Relaxed crystal structures

Ba4N2IBr (R-3m), relaxed in r2SCAN+rVV10:
{"group": "R-3m", "cell": {"a": 4.145, "c": 48.421}, "sites": [["Ba", "6c", 0, 0, 0.1159], ["Ba", "6c", 0, 0, 0.3893], ["N", "6c", 0, 0, 0.2474], ["I", "3a", 0, 0, 0], ["Br", "3b", 0, 0, 0.5]]}

BaThN2 (P63/mmc), relaxed in r2SCAN+rVV10:
{"group": "P6_3/mmc", "cell": {"a": 3.742, "c": 12.82}, "sites": [["Ba", "2d", "1/3", "2/3", 0.75], ["Th", "2a", 0, 0, 0], ["N", "4f", "1/3", "2/3", 0.0985]]}

BaCaNI (R3m), relaxed in r2SCAN+rVV10:
{"group": "R3m", "cell": {"a": 3.956, "c": 23.45}, "sites": [["Ba", "3a", 0, 0, 0.2656], ["Ca", "3a", 0, 0, 0.7125], ["N", "3a", 0, 0, -0.0053], ["I", "3a", 0, 0, 0.4776]]}

BaCaNI (R-3m), relaxed in r2SCAN+rVV10:
{"group": "R-3m", "cell": {"a": 3.96, "c": 93.618}, "sites": [["I", "3a", 0, 0, 0], ["Ba", "6c", 0, 0, 0.6963], ["N", "6c", 0, 0, 0.379], ["Ca", "6c", 0, 0, 0.0581], ["I", "6c", 0, 0, 0.7499], ["Ba", "6c", 0, 0, 0.4463], ["N", "6c", 0, 0, 0.129], ["Ca", "6c", 0, 0, 0.808], ["I", "3b", 0, 0, 0.5]]}

BaSrNI (R-3m), relaxed in r2SCAN+rVV10:
{"group": "R-3m", "cell": {"a": 4.076, "c": 48.062}, "sites": [["N", "3a", 0, 0, 0], ["Ba", "6c", 0, 0, 0.3639], ["I", "6c", 0, 0, 0.7543], ["Sr", "6c", 0, 0, 0.1397], ["N", "3b", 0, 0, 0.5]]}

BaSrNI (P2/m), relaxed in r2SCAN+rVV10:
{"group": "P2/m", "cell": {"a": 7.094, "b": 4.09, "c": 8.373, "beta": 106.35}, "sites": [["Ba", "2n", 0.2252, 0.5, 0.1764], ["Sr", "2m", 0.7221, 0, 0.1665], ["N", "1a", 0, 0, 0], ["N", "1e", 0.5, 0.5, 0], ["I", "1f", 0, 0.5, 0.5], ["I", "1g", 0.5, 0, 0.5]]}
